Relaxed crystal structures

Sc7ThN8 (Fm-3m), relaxed in r2SCAN:
{"group": "Fm-3m", "cell": {"a": 9.227}, "sites": [["Th", "4a", 0, 0, 0], ["Sc", "4b", 0.5, 0.5, 0.5], ["Sc", "24d", 0, 0.25, 0.25], ["N", "24e", 0.258, 0, 0], ["N", "8c", 0.25, 0.25, 0.25]]}

Sc11ThN12 (C2/m), relaxed in r2SCAN:
{"group": "C2/m", "cell": {"a": 9.164, "b": 9.152, "c": 7.23, "beta": 108.43}, "sites": [["Th", "2a", 0, 0, 0], ["Sc", "2b", 0, 0.5, 0], ["Sc", "4e", 0.25, 0.25, 0], ["Sc", "4i", 0.3392, 0, 0.3372], ["Sc", "4i", 0.8299, 0, 0.339], ["Sc", "8j", 0.0853, 0.2544, 0.3411], ["N", "4i", 0.2596, 0, 0.0011], ["N", "4g", 0, 0.2592, 0], ["N", "4i", 0.0878, 0, 0.3474], ["N", "4i", 0.5838, 0, 0.3377], ["N", "8j", 0.3336, 0.2494, 0.3342]]}

Sc11ThN12 (P4/mmm), relaxed in r2SCAN:
{"group": "P4/mmm", "cell": {"a": 4.59, "c": 13.745}, "sites": [["Th", "1a", 0, 0, 0], ["Sc", "1c", 0.5, 0.5, 0], ["N", "2f", 0, 0.5, 0], ["Sc", "4i", 0, 0.5, 0.1801], ["N", "2g", 0, 0, 0.1789], ["N", "2h", 0.5, 0.5, 0.1712], ["Sc", "2g", 0, 0, 0.34], ["Sc", "2h", 0.5, 0.5, 0.3388], ["N", "4i", 0, 0.5, 0.3371], ["Sc", "2e", 0, 0.5, 0.5], ["N", "1b", 0, 0, 0.5], ["N", "1d", 0.5, 0.5, 0.5]]}

Sc9ThN10 (P4/m), relaxed in r2SCAN:
{"group": "P4/m", "cell": {"a": 7.266, "c": 4.6}, "sites": [["Th", "1a", 0, 0, 0], ["Sc", "4j", 0.2062, 0.4053, 0], ["N", "4j", 0.1063, 0.6857, 0], ["N", "1c", 0.5, 0.5, 0], ["Sc", "1d", 0.5, 0.5, 0.5], ["Sc", "4k", 0.6866, 0.8936, 0.5], ["N", "4k", 0.599, 0.2018, 0.5], ["N", "1b", 0, 0, 0.5]]}

Sc7ThN8 (P4/mmm), relaxed in r2SCAN:
{"group": "P4/mmm", "cell": {"a": 6.531, "c": 4.618}, "sites": [["Th", "1a", 0, 0, 0], ["Sc", "2f", 0, 0.5, 0], ["Sc", "1c", 0.5, 0.5, 0], ["N", "4j", 0.2604, 0.2604, 0], ["N", "1b", 0, 0, 0.5], ["N", "2e", 0, 0.5, 0.5], ["N", "1d", 0.5, 0.5, 0.5], ["Sc", "4k", 0.2594, 0.2594, 0.5]]}

Sc8ThN9 (I4/mmm), relaxed in r2SCAN:
{"group": "I4/mmm", "cell": {"a": 9.769, "c": 4.617}, "sites": [["Th", "2a", 0, 0, 0], ["Sc", "8i", 0.3408, 0, 0], ["Sc", "8h", 0.3281, 0.3281, 0], ["N", "8h", 0.1742, 0.1742, 0], ["N", "8j", 0.1643, 0.5, 0], ["N", "2b", 0, 0, 0.5]]}

Sc8ThN9 (I4/mmm), relaxed in PBEsol:
{"group": "I4/mmm", "cell": {"a": 9.699, "c": 4.586}, "sites": [["Th", "2a", 0, 0, 0], ["Sc", "8i", 0.3406, 0, 0], ["Sc", "8h", 0.3285, 0.3285, 0], ["N", "8h", 0.1742, 0.1742, 0], ["N", "8j", 0.1644, 0.5, 0], ["N", "2b", 0, 0, 0.5]]}

Sc8ZrN9 (I4/mmm), relaxed in r2SCAN:
{"group": "I4/mmm", "cell": {"a": 9.557, "c": 4.505}, "sites": [["Zr", "2a", 0, 0, 0], ["Sc", "8i", 0.3354, 0, 0], ["Sc", "8h", 0.332, 0.332, 0], ["N", "8h", 0.1657, 0.1657, 0], ["N", "8j", 0.1666, 0.5, 0], ["N", "2b", 0, 0, 0.5]]}

Sc9ThN10 (Cmmm), relaxed in r2SCAN:
{"group": "Cmmm", "cell": {"a": 23.017, "b": 4.598, "c": 9.196}, "sites": [["Th", "4g", 0.1026, 0, 0], ["Sc", "4g", 0.2963, 0, 0], ["Sc", "2b", 0.5, 0, 0], ["N", "2a", 0, 0, 0], ["N", "4g", 0.206, 0, 0], ["N", "4g", 0.4033, 0, 0], ["Sc", "4k", 0, 0, 0.2634], ["Sc", "8o", 0.2026, 0, 0.2594], ["Sc", "8o", 0.4, 0, 0.264], ["N", "8o", 0.1001, 0, 0.2631], ["N", "8o", 0.2999, 0, 0.2532], ["N", "4l", 0, 0.5, 0.2556], ["Sc", "4h", 0.101, 0, 0.5], ["Sc", "4h", 0.2997, 0, 0.5], ["Sc", "2c", 0.5, 0, 0.5], ["N", "2d", 0, 0, 0.5], ["N", "4h", 0.2009, 0, 0.5], ["N", "4h", 0.3996, 0, 0.5]]}

Sc8ThN9 (P-31m), relaxed in r2SCAN:
{"group": "P-31m", "cell": {"a": 5.636, "c": 7.948}, "sites": [["Th", "1a", 0, 0, 0], ["Sc", "2c", "1/3", "2/3", 0], ["Sc", "6k", 0.3369, 0, 0.3402], ["N", "6k", 0.6521, 0, 0.173], ["N", "1b", 0, 0, 0.5], ["N", "2d", "1/3", "2/3", 0.5]]}

Sc8ThN9 (P-3m1), relaxed in r2SCAN:
{"group": "P-3m1", "cell": {"a": 3.223, "c": 23.974}, "sites": [["Th", "1a", 0, 0, 0], ["N", "2d", "1/3", "2/3", 0.0696], ["Sc", "2d", "1/3", "2/3", 0.8767], ["N", "2c", 0, 0, 0.1769], ["Sc", "2d", "1/3", "2/3", 0.2308], ["N", "2d", "1/3", "2/3", 0.7154], ["Sc", "2c", 0, 0, 0.3384], ["N", "2d", "1/3", "2/3", 0.3923], ["Sc", "2d", "1/3", "2/3", 0.5539], ["N", "1b", 0, 0, 0.5]]}
